Relaxed crystal structures

Pr2Ni7 (R-3m), relaxed in r2SCAN:
{"group": "R-3m", "cell": {"a": 4.986, "c": 36.494}, "sites": [["Pr", "6c", 0, 0, 0.3534], ["Pr", "6c", 0, 0, 0.4495], ["Ni", "3a", 0, 0, 0], ["Ni", "6c", 0, 0, 0.1127], ["Ni", "6c", 0, 0, 0.2211], ["Ni", "9d", 0.5, 0, 0.5], ["Ni", "18h", 0.1659, 0.8341, 0.9412]]}

La2Fe2Ni15 (R-3m), relaxed in r2SCAN:
{"group": "R-3m", "cell": {"a": 8.356, "c": 12.158}, "sites": [["La", "6c", 0, 0, 0.3448], ["Fe", "6c", 0, 0, 0.0936], ["Ni", "9d", 0.5, 0, 0.5], ["Ni", "18f", 0.2892, 0, 0], ["Ni", "18h", 0.1632, 0.8368, 0.1754]]}

Fe4Ni15Al (P4/mmm), relaxed in r2SCAN:
{"group": "P4/mmm", "cell": {"a": 3.516, "c": 17.562}, "sites": [["Fe", "2g", 0, 0, 0.2], ["Fe", "2g", 0, 0, 0.4], ["Ni", "1c", 0.5, 0.5, 0], ["Ni", "2e", 0, 0.5, 0.5], ["Ni", "2h", 0.5, 0.5, 0.2009], ["Ni", "2h", 0.5, 0.5, 0.4003], ["Ni", "4i", 0, 0.5, 0.1017], ["Ni", "4i", 0, 0.5, 0.3005], ["Al", "1a", 0, 0, 0]]}
